Relaxed point defects in MgCs2Te2 (Ibam)

Each is one defect in a periodic cell, named by the atoms that it adds and removes. Nearby atoms may have rearranged, and its site needn't be the most stable one. Unless it was free, the lattice is the bulk crystal's, which may come from another functional.

One Te vacancy (Cs20Mg10Te19, charge +2), relaxed in r2SCAN:
49
Lattice="-4.0405 7.72 10.9652 4.0405 7.72 -10.9652 -12.1216 7.72 -3.6551" pbc="T T T"
Mg -8.337 15.135 -12.457
Te -6.462 13.94 -10.965
Mg -8.044 15.462 -9.105
Cs -9.324 10.027 -7.499
Te -5.52 9.287 -7.311
Te 2.631 9.352 -7.346
Cs -1.396 9.984 -7.308
Cs -5.375 13.187 -7.327
Te -9.572 13.894 -7.343
Te -6.566 16.993 -7.293
Mg -4.052 7.707 -5.485
Mg -8.067 15.435 -5.503
Cs -2.825 13.1 -3.797
Cs 1.35 9.984 -3.666
Cs -6.469 10.053 -3.651
Cs -10.827 13.375 -3.677
Te -6.604 13.878 -3.673
Te -9.584 16.967 -3.676
Cs -5.411 17.72 -3.664
Cs -9.395 20.735 -3.655
Cs -1.395 5.531 -3.639
Te -5.58 6.2 -3.644
Te -2.546 9.265 -3.648
Mg -4.048 7.702 -1.814
Mg -8.072 15.434 -1.836
Cs -2.854 2.253 0.004
Cs -6.658 5.45 0.026
Te -2.563 6.139 0.009
Te -5.521 9.277 0.013
Cs -1.375 9.96 -0.011
Cs -13.442 13.243 -0.016
Cs -5.444 13.179 0.005
Te -9.575 13.874 -0.029
Te -1.383 13.963 -0.005
Te -6.619 16.998 -0.012
Cs -10.711 17.694 -0.034
Cs -9.343 10.027 0.191
Mg -4.039 7.72 1.832
Mg -8.098 15.44 1.816
Te -2.517 9.292 3.626
Cs -10.691 13.17 3.647
Te -6.627 13.874 3.647
Te -5.505 6.183 3.7
Cs -6.707 9.972 3.68
Te -14.532 13.947 3.651
Cs -2.871 13.106 3.783
Mg -3.991 7.757 5.449
Te -5.425 9.37 7.358
Mg -4.279 7.423 8.806

One Te vacancy (Cs20Mg10Te19, charge -2), relaxed in r2SCAN:
49
Lattice="-4.0405 7.72 10.9652 4.0405 7.72 -10.9652 -12.1216 7.72 -3.6551" pbc="T T T"
Mg -8.021 15.449 -13.137
Te -6.555 13.922 -11.093
Mg -8.038 15.473 -9.254
Te 2.59 9.286 -7.448
Cs -5.42 13.202 -7.358
Te -9.529 13.937 -7.39
Te -6.563 17.035 -7.356
Cs -10.71 17.717 -7.364
Te -5.514 9.298 -7.294
Cs -1.346 9.963 -7.311
Cs -9.486 10.017 -7.217
Mg -4.026 7.724 -5.465
Mg -8.052 15.463 -5.528
Te -5.538 6.18 -3.653
Cs -6.608 10.117 -3.651
Cs -10.784 13.145 -3.704
Te -6.495 13.995 -3.688
Te -9.567 16.971 -3.686
Cs -5.37 17.727 -3.658
Cs -9.457 20.824 -3.663
Cs -1.324 5.432 -3.625
Te -2.502 9.238 -3.629
Cs -2.632 13.19 -3.595
Mg -4.057 7.712 -1.807
Mg -8.086 15.434 -1.848
Cs -9.492 9.995 -0.14
Cs -2.734 2.17 -0.013
Cs -6.739 5.469 -0.001
Te -2.62 6.109 0.016
Te -5.572 9.245 0.028
Cs -1.368 9.893 0.027
Cs -5.506 13.132 -0.015
Te -1.718 13.642 0.01
Te -9.604 13.915 -0.003
Te -6.62 17.011 -0.013
Cs -10.771 17.731 0
Mg -8.088 15.44 1.836
Mg -4.07 7.697 1.861
Cs -2.641 13.199 3.618
Cs -1.372 5.464 3.664
Te -5.535 6.147 3.73
Te -2.563 9.258 3.689
Cs -6.688 9.968 3.711
Cs -10.768 13.221 3.665
Te -6.579 13.885 3.679
Te -14.645 13.908 3.764
Mg -4.014 7.709 5.575
Te -5.492 9.244 7.415
Mg -3.965 7.753 9.478

One Te vacancy (Cs20Mg10Te19, charge +1, atomic moments summing to 0.2 μB), relaxed in r2SCAN:
49
Lattice="-4.0405 7.72 10.9652 4.0405 7.72 -10.9652 -12.1216 7.72 -3.6551" pbc="T T T"
Mg -8.148 15.347 -12.812
Te -6.537 13.934 -11.036
Mg -8.066 15.449 -9.174
Te 2.61 9.304 -7.4
Cs -9.389 9.999 -7.402
Te -9.574 13.893 -7.355
Te -5.529 9.278 -7.316
Cs -1.382 9.977 -7.308
Cs -5.378 13.196 -7.342
Te -6.579 16.989 -7.328
Cs -10.76 17.707 -7.338
Mg -4.043 7.707 -5.49
Mg -8.069 15.431 -5.516
Cs -1.381 5.489 -3.668
Te -5.556 6.182 -3.65
Te -2.552 9.266 -3.651
Cs -6.516 10.041 -3.654
Cs -2.704 13.179 -3.677
Cs -10.824 13.307 -3.677
Te -6.582 13.891 -3.677
Te -9.578 16.962 -3.68
Cs -5.405 17.707 -3.672
Cs -9.404 20.789 -3.653
Mg -4.041 7.701 -1.814
Mg -8.076 15.426 -1.838
Cs -2.823 2.228 0.001
Cs -6.69 5.457 0.023
Te -2.566 6.133 0.014
Te -5.532 9.259 0.018
Cs -1.373 9.948 0.001
Cs -5.45 13.162 0.004
Te -1.542 13.844 -0.004
Te -9.586 13.874 -0.024
Te -6.625 16.997 -0.011
Cs -10.736 17.709 -0.026
Cs -9.396 9.993 0.085
Mg -4.036 7.712 1.85
Mg -8.098 15.432 1.816
Cs -10.733 13.175 3.647
Te -6.606 13.878 3.643
Cs -1.361 5.485 3.684
Te -5.508 6.177 3.712
Te -2.534 9.276 3.665
Cs -6.698 9.968 3.695
Cs -2.743 13.17 3.67
Te -14.609 13.936 3.731
Mg -4.009 7.738 5.522
Te -5.452 9.317 7.406
Mg -4.092 7.638 9.165

One Te vacancy (Cs20Mg10Te19, charge -1, atomic moments summing to 0.1 μB), relaxed in r2SCAN:
49
Lattice="-4.0405 7.72 10.9652 4.0405 7.72 -10.9652 -12.1216 7.72 -3.6551" pbc="T T T"
Mg -8.027 15.455 -13.121
Te -6.573 13.92 -11.077
Mg -8.052 15.471 -9.242
Te 2.598 9.284 -7.439
Cs -5.415 13.209 -7.354
Te -9.537 13.928 -7.382
Te -6.572 17.025 -7.358
Cs -10.723 17.715 -7.363
Te -5.518 9.292 -7.307
Cs -1.344 9.965 -7.306
Cs -9.471 9.997 -7.215
Mg -4.036 7.72 -5.472
Mg -8.055 15.458 -5.527
Te -5.54 6.168 -3.654
Cs -6.592 10.108 -3.651
Cs -10.768 13.162 -3.697
Te -6.496 13.996 -3.686
Te -9.573 16.972 -3.686
Cs -5.367 17.71 -3.665
Cs -9.443 20.835 -3.66
Cs -1.33 5.452 -3.642
Te -2.508 9.235 -3.641
Cs -2.632 13.193 -3.596
Mg -4.052 7.705 -1.812
Mg -8.082 15.438 -1.848
Cs -9.475 9.991 -0.137
Cs -2.755 2.151 -0.007
Cs -6.736 5.475 0.01
Te -2.607 6.11 0.015
Te -5.555 9.233 0.035
Cs -1.373 9.91 0.024
Cs -5.501 13.127 -0.011
Te -1.718 13.67 0.009
Te -9.6 13.918 -0.003
Te -6.628 17.015 -0.01
Cs -10.774 17.725 -0.004
Mg -8.09 15.446 1.828
Mg -4.054 7.693 1.866
Cs -10.769 13.214 3.648
Cs -2.644 13.202 3.616
Cs -1.37 5.461 3.682
Te -5.53 6.155 3.724
Te -2.56 9.259 3.69
Cs -6.691 9.963 3.703
Te -6.596 13.886 3.664
Te -14.655 13.909 3.756
Mg -4.02 7.716 5.572
Te -5.477 9.266 7.422
Mg -3.973 7.748 9.465

One Mg vacancy (Cs20Mg9Te20, charge -2), relaxed in r2SCAN:
49
Lattice="-4.0405 7.72 10.9652 4.0405 7.72 -10.9652 -12.1216 7.72 -3.6551" pbc="T T T"
Te -6.529 13.741 -10.604
Mg -8.078 15.468 -9.014
Cs -9.403 10.09 -7.504
Te -5.518 9.228 -7.291
Cs -1.303 9.946 -7.271
Te -9.632 13.969 -7.182
Te -6.522 16.993 -7.173
Cs -5.359 13.176 -7.143
Cs -10.793 17.81 -7.116
Te 2.5 9.447 -6.964
Mg -4.038 7.66 -5.48
Mg -8.084 15.486 -5.396
Te -10.58 9.446 -4
Cs -2.719 13.177 -3.821
Cs -1.293 5.416 -3.69
Te -5.591 6.139 -3.671
Te -2.557 9.23 -3.671
Cs -6.775 9.943 -3.693
Cs -10.744 13.207 -3.624
Te -6.616 13.88 -3.58
Te -9.541 17.059 -3.533
Cs -5.369 17.703 -3.529
Cs -9.832 21.163 -3.379
Mg -4.066 7.665 -1.863
Mg -8.081 15.432 -1.745
Te -1.544 13.74 -0.358
Cs -9.826 9.745 -0.269
Te -2.55 6.11 -0.051
Te -5.603 9.206 -0.071
Cs -1.373 9.956 -0.068
Cs -6.761 5.4 0.005
Cs -5.358 13.119 -0.002
Te -9.567 13.831 0.049
Te -6.519 16.928 0.071
Cs -10.745 17.674 0.069
Cs -2.291 2.026 0.269
Mg -4.037 7.713 1.745
Mg -8.052 15.385 1.864
Cs -2.286 13.443 3.378
Te -2.58 9.346 3.53
Cs -6.749 9.985 3.531
Te -14.61 13.969 3.529
Cs -1.376 5.488 3.624
Te -5.501 6.162 3.583
Cs -10.824 13.135 3.689
Te -6.525 13.863 3.673
Mg -4.031 7.77 5.397
Te -5.598 9.275 7.17
Mg -4.042 7.75 9.013

One interstitial Te atom (Cs20Mg10Te21, charge -2), loosely relaxed in r2SCAN:
51
Lattice="-4.0405 7.72 10.9652 4.0405 7.72 -10.9652 -12.1216 7.72 -3.6551" pbc="T T T"
Mg -8.171 15.45 -12.846
Te -6.596 13.964 -11.055
Mg -8.143 15.428 -9.223
Cs -5.358 13.412 -7.474
Te -6.616 16.983 -7.462
Te 2.445 9.234 -7.364
Cs -1.395 9.943 -7.35
Te -9.579 13.859 -7.382
Cs -10.688 17.697 -7.37
Cs -9.307 9.929 -7.257
Te -5.02 9.934 -6.699
Mg -8.032 15.421 -5.6
Mg -3.987 7.86 -5.299
Te -6.307 14.108 -3.861
Cs -2.709 12.869 -3.795
Cs -10.825 13.179 -3.766
Te -9.527 16.974 -3.799
Te -10.77 9.274 -3.726
Cs -5.494 17.791 -3.667
Cs -9.501 20.978 -3.732
Cs -1.389 5.343 -3.641
Te -5.58 6.281 -3.506
Cs -6.839 10.278 -3.451
Te -2.217 9.043 -3.416
Mg -8.003 15.343 -1.963
Mg -3.985 7.711 -1.718
Te -9.014 13.249 -0.555
Cs -10.715 18.022 -0.436
Cs -9.392 9.733 -0.06
Cs -2.842 2.204 0.007
Cs -6.73 5.462 0.048
Te -5.477 9.312 0.034
Cs -13.402 13.155 0.042
Te -1.573 13.821 0.029
Te -6.813 17.011 0.011
Te -2.587 6.081 0.11
Cs -1.346 9.928 0.139
Cs -5.419 13.284 0.089
Te -11.274 15.449 1.793
Mg -4.07 7.725 1.89
Mg -8.558 15.482 1.87
Te -5.574 6.156 3.644
Cs -6.777 10.015 3.612
Te -2.786 9.413 3.704
Cs -2.853 13.228 3.671
Te -6.819 13.923 3.692
Cs -10.713 12.918 4.076
Mg -4.14 7.724 5.508
Te -2.794 6.068 7.341
Te -5.756 9.197 7.321
Mg -4.208 7.68 9.108

One interstitial Te atom (Cs20Mg10Te21, charge -1, atomic moments summing to 0.5 μB), relaxed in r2SCAN:
51
Lattice="-4.0405 7.72 10.9652 4.0405 7.72 -10.9652 -12.1216 7.72 -3.6551" pbc="T T T"
Mg -8.154 15.462 -12.846
Te -6.592 13.972 -11.031
Mg -8.145 15.416 -9.191
Cs -5.333 13.411 -7.402
Te -9.531 13.787 -7.375
Te -6.615 16.97 -7.41
Te 2.424 9.204 -7.343
Cs -10.71 17.687 -7.345
Cs -1.407 10.003 -7.243
Te -5.221 9.801 -6.8
Mg -8.052 15.392 -5.569
Mg -4.04 7.839 -5.273
Cs -10.951 13.159 -3.911
Te -6.338 14.089 -3.786
Te -9.554 16.983 -3.792
Te -10.718 9.28 -3.722
Cs -2.673 13.032 -3.69
Cs -9.499 20.982 -3.694
Cs -1.393 5.397 -3.645
Cs -5.488 17.776 -3.63
Te -5.618 6.302 -3.492
Te -2.33 9.155 -3.465
Cs -6.875 10.272 -3.422
Mg -8.072 15.384 -1.962
Mg -4.028 7.763 -1.72
Te -9.164 13.185 -0.746
Cs -10.775 18.064 -0.422
Cs -2.832 2.205 0.007
Cs -9.388 9.706 0.002
Te -1.568 13.86 0.01
Te -6.843 17.005 0.049
Cs -6.717 5.476 0.072
Te -2.637 6.107 0.076
Te -5.491 9.354 0.072
Cs -1.374 9.965 0.098
Cs -5.48 13.31 0.098
Te -10.895 15.016 1.303
Mg -4.057 7.754 1.891
Mg -8.396 15.743 2.117
Cs -13.115 17.403 3.534
Cs -1.496 5.338 3.653
Te -5.551 6.186 3.674
Te -2.677 9.375 3.707
Cs -6.755 10.029 3.652
Cs -2.832 13.213 3.665
Te -14.801 13.838 3.68
Te -6.806 13.957 3.723
Cs -10.754 12.923 4.113
Mg -4.1 7.76 5.523
Te -5.706 9.233 7.324
Mg -4.142 7.721 9.114

One interstitial Cs atom (Cs21Mg10Te20, charge +1), relaxed in r2SCAN:
51
Lattice="-4.0405 7.72 10.9652 4.0405 7.72 -10.9652 -12.1216 7.72 -3.6551" pbc="T T T"
Mg -8.098 15.426 -12.81
Te -6.507 14 -10.981
Mg -8.08 15.431 -9.139
Te 2.467 9.152 -7.311
Te -5.437 9.331 -7.319
Cs -1.391 9.962 -7.296
Cs -5.378 13.191 -7.307
Te -9.651 13.992 -7.3
Te -6.505 16.881 -7.318
Cs -10.779 17.677 -7.284
Cs -9.858 10.321 -7.144
Mg -4.012 7.739 -5.462
Mg -8.058 15.426 -5.477
Te -10.692 9.306 -3.657
Cs -6.75 9.966 -3.674
Cs -2.711 13.165 -3.655
Te -6.588 13.845 -3.668
Te -9.509 17.024 -3.664
Cs -9.407 20.978 -3.714
Cs -1.411 5.484 -3.642
Te -5.512 6.176 -3.647
Te -2.538 9.29 -3.649
Cs -10.795 13.261 -3.606
Cs -5.377 17.656 -3.64
Mg -8.027 15.421 -1.855
Mg -4.04 7.756 -1.831
Cs -10.324 18.043 -0.176
Cs -2.697 2.215 -0.026
Cs -6.666 5.484 -0.021
Te -2.568 6.173 -0.012
Te -5.546 9.29 -0.018
Cs -9.42 9.955 -0.032
Cs -1.331 9.965 0.013
Cs -5.362 13.159 -0.009
Te -9.468 13.82 -0.006
Te -1.487 13.841 0.005
Te -6.541 16.979 -0.016
Mg -4.071 7.737 1.793
Cs -12.12 15.445 1.804
Mg -8.009 15.427 1.821
Cs -1.779 5.109 3.484
Te -5.557 6.163 3.629
Te -2.651 9.337 3.649
Cs -6.691 9.962 3.63
Cs -2.704 13.194 3.643
Te -14.76 13.831 3.651
Te -6.567 13.881 3.675
Cs -10.359 12.834 3.82
Mg -4.107 7.713 5.476
Te -5.572 9.261 7.316
Mg -4.089 7.702 9.155

One interstitial Mg atom (Cs20Mg11Te20, charge +2), relaxed in r2SCAN:
51
Lattice="-4.0405 7.72 10.9652 4.0405 7.72 -10.9652 -12.1216 7.72 -3.6551" pbc="T T T"
Mg -8.036 15.415 -12.834
Te -6.432 14.074 -10.956
Mg -8.08 15.44 -9.145
Te -6.112 9.05 -7.444
Te 2.427 9.062 -7.366
Cs -1.355 9.863 -7.349
Cs -5.486 13.036 -7.273
Te -9.73 14.079 -7.333
Te -6.469 16.772 -7.262
Cs -9.704 10.425 -7.07
Mg -4.231 7.682 -5.509
Mg -8.128 15.411 -5.447
Cs -1.461 5.529 -3.752
Te -2.754 9.384 -3.823
Cs 1.358 10.095 -3.706
Cs -10.862 13.271 -3.687
Cs -2.83 13.291 -3.701
Te -9.553 17.086 -3.705
Te -5.535 6.155 -3.565
Te -10.654 9.369 -3.613
Cs -5.442 17.629 -3.557
Cs -9.34 20.991 -3.63
Cs -6.8 9.933 -3.534
Te -6.817 13.797 -3.502
Mg -4.042 7.812 -1.832
Mg -8.274 15.487 -1.792
Te -1.268 13.802 -0.157
Cs -10.504 18.151 -0.248
Cs -2.642 2.195 -0.102
Te -2.542 6.166 -0.095
Cs -1.282 9.938 -0.131
Cs -9.435 10.096 0.044
Cs -5.254 13.291 0.04
Cs -6.621 5.529 0.092
Te -10.161 14.104 0.135
Te -6.752 16.948 0.061
Te -5.33 9.385 0.158
Mg -3.851 7.687 1.849
Mg -12.124 15.438 1.826
Mg -8.305 15.421 1.827
Cs -1.608 4.997 3.381
Te -14.09 14.107 3.512
Cs -2.596 13.037 3.608
Te -6.786 13.88 3.599
Te -5.338 6.158 3.701
Cs -6.727 9.864 3.688
Te -1.973 9.051 3.783
Cs -10.517 12.717 3.923
Mg -3.825 7.703 5.475
Te -5.377 9.231 7.241
Mg -3.854 7.772 9.096

One interstitial Mg atom (Cs20Mg11Te20, charge +1, atomic moments summing to 0.3 μB), relaxed in r2SCAN:
51
Lattice="-4.0405 7.72 10.9652 4.0405 7.72 -10.9652 -12.1216 7.72 -3.6551" pbc="T T T"
Mg -8.071 15.427 -12.812
Te -6.479 14.028 -10.961
Mg -8.082 15.438 -9.139
Te -5.914 9.104 -7.375
Te 2.445 9.113 -7.33
Cs -1.367 9.888 -7.333
Cs -5.454 13.065 -7.294
Te -9.688 14.022 -7.324
Te -6.486 16.838 -7.298
Cs -10.754 17.799 -7.334
Cs -9.665 10.319 -7.113
Mg -4.164 7.722 -5.506
Mg -8.095 15.426 -5.476
Te -2.651 9.343 -3.751
Cs -1.442 5.512 -3.723
Cs -2.753 13.249 -3.683
Cs -10.833 13.269 -3.677
Te -9.529 17.066 -3.705
Te -5.529 6.166 -3.594
Te -10.678 9.351 -3.614
Cs -6.781 9.947 -3.587
Te -6.692 13.836 -3.597
Cs -5.419 17.653 -3.594
Cs -9.37 20.992 -3.641
Mg -4.041 7.787 -1.832
Mg -8.18 15.446 -1.817
Cs -10.542 18.034 -0.204
Cs -2.663 2.217 -0.069
Te -2.548 6.17 -0.072
Cs -1.302 9.951 -0.074
Te -1.393 13.835 -0.068
Cs -9.45 10.08 0.018
Cs -5.332 13.251 0.021
Te -9.93 14.053 0.033
Te -6.682 16.971 0.039
Cs -6.64 5.513 0.06
Te -5.434 9.335 0.092
Mg -3.916 7.719 1.846
Mg -12.123 15.405 1.825
Mg -8.225 15.425 1.82
Cs -1.557 5.117 3.441
Cs -2.632 13.065 3.63
Te -6.714 13.877 3.616
Te -14.313 14.051 3.615
Te -5.413 6.155 3.687
Te -2.173 9.107 3.717
Cs -6.718 9.886 3.67
Cs -10.567 12.828 3.863
Mg -3.9 7.702 5.483
Te -5.445 9.245 7.263
Mg -3.943 7.725 9.12

Te in place of one Cs atom (Cs19Mg10Te21, charge +1), relaxed in r2SCAN:
50
Lattice="-4.0405 7.72 10.9652 4.0405 7.72 -10.9652 -12.1216 7.72 -3.6551" pbc="T T T"
Mg -8.087 15.359 -12.722
Te -6.705 13.773 -10.807
Mg -8.084 15.508 -9.078
Cs -1.345 9.937 -7.419
Te -5.59 9.25 -7.278
Te 2.552 9.259 -7.263
Cs -5.245 13.129 -7.268
Cs -9.495 9.96 -7.154
Te -9.62 13.842 -7.181
Te -6.626 16.958 -7.167
Mg -4.058 7.728 -5.489
Mg -7.959 15.271 -5.41
Te -11.467 14.648 -4.746
Cs -1.464 5.349 -3.851
Te -2.566 9.331 -3.736
Cs 1.286 9.971 -3.704
Cs -2.586 13.174 -3.679
Te -5.449 6.103 -3.595
Te -10.573 9.094 -3.577
Cs -6.773 10.015 -3.638
Te -6.441 13.885 -3.595
Te -9.829 16.663 -3.603
Cs -5.207 17.594 -3.551
Cs -9.407 20.849 -3.608
Mg -3.983 7.794 -1.9
Mg -8.134 15.143 -1.757
Te -2.211 6.381 -0.071
Cs -1.506 10.21 -0.054
Cs -13.317 13.173 -0.075
Te -6.79 17.036 -0.124
Cs -2.342 2.428 0.012
Cs -6.824 5.527 -0.009
Te -5.487 9.232 -0.004
Cs -9.48 9.964 -0.033
Te -1.571 13.938 0.037
Cs -5.389 13.187 0.069
Te -9.548 13.75 0.129
Cs -10.826 17.582 0.118
Mg -8.129 15.442 1.833
Mg -3.957 7.808 1.854
Te -5.378 6.103 3.555
Cs -6.7 9.952 3.647
Te -6.584 13.916 3.638
Te -2.51 9.314 3.682
Cs -10.754 13.152 3.723
Cs -2.71 13.187 3.685
Te -14.643 13.807 3.67
Mg -3.947 7.658 5.463
Te -5.44 9.213 7.296
Mg -3.999 7.635 9.171

Te in place of one Cs atom (Cs19Mg10Te21, charge +3), relaxed in r2SCAN:
50
Lattice="-4.0405 7.72 10.9652 4.0405 7.72 -10.9652 -12.1216 7.72 -3.6551" pbc="T T T"
Mg -8.113 15.454 -12.806
Te -6.631 13.865 -10.912
Mg -7.831 15.758 -9.395
Cs -1.39 9.89 -7.473
Te -5.572 9.252 -7.303
Te 2.463 9.251 -7.298
Cs -5.172 13.132 -7.303
Cs -9.48 9.958 -7.193
Te -6.769 16.878 -7.16
Te -10.246 13.809 -6.532
Mg -4.019 7.697 -5.561
Mg -8.07 15.243 -5.368
Cs -1.618 5.188 -3.928
Te -11.185 13.993 -3.901
Te -2.424 9.255 -3.821
Cs -6.759 9.973 -3.733
Cs 1.34 10.05 -3.709
Cs -2.592 13.128 -3.692
Te -5.396 6.077 -3.612
Te -10.715 9.335 -3.642
Te -6.518 13.836 -3.634
Cs -5.284 17.568 -3.604
Te -9.982 16.545 -3.539
Mg -3.924 7.832 -2.064
Mg -8.076 15.172 -1.744
Te -1.878 6.379 -0.159
Cs -9.282 10.092 -0.239
Te -5.32 9.132 -0.056
Te -6.756 17.017 -0.134
Cs -2.584 2.339 -0.045
Cs -6.784 5.487 -0.026
Cs -1.504 10.256 -0.036
Cs -5.358 13.167 0.007
Te -9.689 13.82 -0.001
Te -1.557 13.964 0.015
Cs -13.432 13.112 0.068
Cs -10.81 17.683 0.13
Mg -8.176 15.439 1.774
Mg -3.974 7.899 2.001
Te -5.305 6.061 3.529
Te -6.667 13.835 3.519
Cs -6.793 9.913 3.628
Cs -2.759 13.234 3.638
Te -2.487 9.359 3.73
Cs -10.743 13.149 3.667
Te -14.617 13.884 3.713
Mg -3.955 7.674 5.489
Te -5.569 9.15 7.24
Cs -13.395 13.349 7.317
Mg -4.057 7.712 9.138

Te in place of one Cs atom (Cs19Mg10Te21, charge -1), loosely relaxed in r2SCAN:
50
Lattice="-4.0405 7.72 10.9652 4.0405 7.72 -10.9652 -12.1216 7.72 -3.6551" pbc="T T T"
Mg -8.089 15.347 -12.816
Te -6.402 13.969 -11.028
Mg -7.918 15.551 -9.284
Te -8.908 13.213 -8.247
Te 2.532 9.245 -7.34
Te -5.533 9.35 -7.205
Cs -1.345 9.976 -7.204
Cs -5.307 13.277 -7.155
Te -6.79 16.962 -7.165
Cs -10.737 17.6 -7.238
Cs -9.595 9.824 -7.144
Te -10.268 13.886 -5.913
Mg -4.09 7.767 -5.389
Mg -8.153 15.484 -5.098
Te -10.705 9.184 -3.668
Cs -9.42 20.975 -3.691
Te -5.645 6.248 -3.616
Te -2.579 9.276 -3.558
Cs -6.86 10.133 -3.647
Cs -2.674 13.115 -3.608
Cs -1.637 5.328 -3.549
Te -6.436 13.993 -3.483
Cs -5.429 17.766 -3.503
Te -9.439 17.243 -3.348
Mg -4.169 7.783 -1.766
Mg -8.095 15.443 -1.674
Cs -9.533 10.141 -0.173
Cs -13.383 13.23 -0.202
Cs -2.555 2.277 0
Cs -6.708 5.375 0.017
Te -2.759 6.144 0.019
Cs -1.191 9.712 0.045
Te -1.483 13.729 0.004
Te -5.695 9.309 0.054
Cs -5.424 13.179 0.091
Te -9.591 13.96 0.159
Te -6.488 16.945 0.166
Cs -10.839 17.799 0.208
Mg -4.154 7.738 1.839
Mg -8.087 15.474 1.955
Cs -2.938 13.154 3.422
Te -14.706 13.791 3.611
Te -5.578 6.134 3.672
Te -2.617 9.259 3.653
Cs -6.863 9.922 3.713
Cs -10.8 13.203 3.717
Te -6.68 13.852 3.791
Mg -4.067 7.661 5.47
Te -5.595 9.157 7.319
Mg -4.074 7.602 9.143

Te in place of one Cs atom (Cs19Mg10Te21, charge -2, atomic moments summing to 0.5 μB), loosely relaxed in r2SCAN:
50
Lattice="-4.0405 7.72 10.9652 4.0405 7.72 -10.9652 -12.1216 7.72 -3.6551" pbc="T T T"
Mg -8.073 15.385 -12.877
Te -6.39 14.05 -11.072
Mg -8.069 15.388 -9.266
Te -9.396 13.346 -8.011
Te 2.529 9.24 -7.398
Cs -10.735 17.483 -7.328
Te -5.497 9.335 -7.205
Cs -1.33 9.999 -7.165
Cs -5.563 13.257 -7.202
Te -6.847 16.932 -7.194
Mg -4.056 7.725 -5.382
Te -10.608 14.316 -5.102
Mg -8.204 15.602 -4.987
Te -10.718 9.257 -3.752
Te -5.676 6.252 -3.661
Cs -6.866 10.158 -3.656
Cs -2.659 13.098 -3.633
Cs -1.266 5.396 -3.542
Te -2.586 9.26 -3.542
Te -6.389 14.054 -3.468
Cs -5.298 17.809 -3.479
Te -9.07 17.58 -3.125
Mg -4.206 7.75 -1.789
Mg -8.007 15.493 -1.62
Cs -2.522 2.245 -0.056
Cs -6.782 5.257 -0.064
Cs -9.618 10.136 -0.141
Te -1.42 13.728 -0.062
Te -2.909 6.032 -0.018
Te -5.783 9.263 0.014
Cs -0.842 9.321 0.001
Cs -5.366 13.116 0.089
Te -9.591 14.009 0.154
Cs -10.834 17.905 0.234
Te -6.328 16.86 0.262
Mg -4.236 7.691 1.782
Mg -8.041 15.446 1.972
Cs -1.239 5.48 3.364
Cs -2.853 13.071 3.362
Te -2.598 9.17 3.55
Te -14.714 13.752 3.536
Te -5.718 6.149 3.643
Cs -6.932 9.883 3.686
Cs -10.797 13.158 3.704
Cs -13.56 17.513 3.676
Te -6.657 13.8 3.802
Mg -4.081 7.623 5.39
Te -5.533 9.18 7.244
Cs -13.474 13.401 7.208
Mg -4.048 7.617 9.071

Te in place of one Mg atom (Cs20Mg9Te21, charge +2), relaxed in r2SCAN:
50
Lattice="-4.0405 7.72 10.9652 4.0405 7.72 -10.9652 -12.1216 7.72 -3.6551" pbc="T T T"
Te -8.079 15.435 -12.796
Te -6.588 13.853 -10.867
Mg -8.082 15.437 -8.973
Cs -9.347 9.974 -7.425
Te -5.515 9.285 -7.323
Cs -1.46 10.013 -7.31
Te -9.592 13.866 -7.301
Te -6.575 17.004 -7.305
Te 2.554 9.306 -7.214
Cs -5.338 13.167 -7.21
Mg -4.036 7.717 -5.486
Mg -8.076 15.439 -5.469
Te -10.619 9.296 -3.75
Cs -2.74 13.169 -3.761
Te -5.524 6.167 -3.656
Cs -6.612 10.01 -3.661
Cs -10.789 13.27 -3.651
Te -6.587 13.888 -3.664
Te -9.577 16.992 -3.656
Cs -5.406 17.702 -3.674
Cs -9.302 20.818 -3.749
Cs -1.402 5.479 -3.642
Te -2.561 9.286 -3.647
Cs 1.27 9.974 -3.548
Mg -4.047 7.721 -1.826
Mg -8.062 15.443 -1.836
Cs -2.79 2.335 -0.093
Te -1.482 13.841 -0.107
Cs -6.626 5.432 0.001
Te -2.556 6.164 0.01
Te -5.537 9.27 0.004
Cs -1.366 9.883 0.012
Cs -5.488 13.153 -0.008
Cs -13.447 13.276 -0.012
Te -9.565 13.887 -0.016
Te -6.581 16.991 -0.013
Cs -10.75 17.604 -0.019
Cs -9.32 10.059 0.09
Mg -4.055 7.727 1.829
Mg -8.069 15.442 1.819
Cs -10.712 13.197 3.634
Te -14.643 13.87 3.634
Te -6.587 13.891 3.648
Te -5.529 6.171 3.657
Te -2.54 9.278 3.65
Cs -6.706 9.985 3.669
Cs -2.808 13.104 3.739
Mg -4.04 7.721 5.462
Te -5.533 9.285 7.305
Mg -4.029 7.711 8.969

Te in place of one Mg atom (Cs20Mg9Te21, charge +1, atomic moments summing to 0.5 μB), relaxed in r2SCAN:
50
Lattice="-4.0405 7.72 10.9652 4.0405 7.72 -10.9652 -12.1216 7.72 -3.6551" pbc="T T T"
Te -8.081 15.44 -12.796
Te -6.86 13.621 -10.724
Te -9.334 17.251 -10.737
Mg -8.096 15.447 -8.927
Cs -9.374 10.063 -7.457
Te -5.513 9.273 -7.323
Cs -1.356 9.99 -7.28
Cs -5.344 13.164 -7.21
Te -9.692 13.97 -7.214
Te -6.499 16.943 -7.233
Cs -10.82 17.787 -7.173
Mg -4.037 7.716 -5.485
Mg -8.073 15.452 -5.42
Te -10.863 9.529 -3.888
Cs -2.729 13.165 -3.76
Te -5.562 6.171 -3.677
Cs -6.717 9.988 -3.691
Cs -9.394 20.93 -3.689
Cs -1.408 5.425 -3.637
Te -2.561 9.273 -3.647
Cs -10.813 13.345 -3.603
Te -6.584 13.865 -3.634
Te -9.52 17.046 -3.594
Cs -5.409 17.719 -3.632
Mg -4.072 7.707 -1.848
Mg -8.031 15.435 -1.802
Te -1.211 13.62 -0.25
Cs -13.421 13.347 -0.058
Cs -2.693 2.24 -0.03
Cs -6.715 5.402 -0.004
Te -2.606 6.127 -0.013
Te -5.592 9.237 -0.031
Cs -1.333 9.811 -0.006
Cs -9.423 9.957 0.024
Cs -5.401 13.12 -0.002
Te -9.507 13.847 0.011
Te -6.521 16.956 0.026
Cs -10.783 17.529 -0.002
Mg -4.083 7.716 1.797
Mg -8.041 15.428 1.843
Te -14.543 13.972 3.549
Te -5.528 6.144 3.627
Te -2.595 9.329 3.589
Cs -6.707 10.001 3.624
Cs -10.705 13.144 3.628
Cs -2.719 13.211 3.681
Te -6.546 13.897 3.672
Mg -4.044 7.734 5.413
Te -5.618 9.22 7.23
Mg -4.017 7.727 8.919
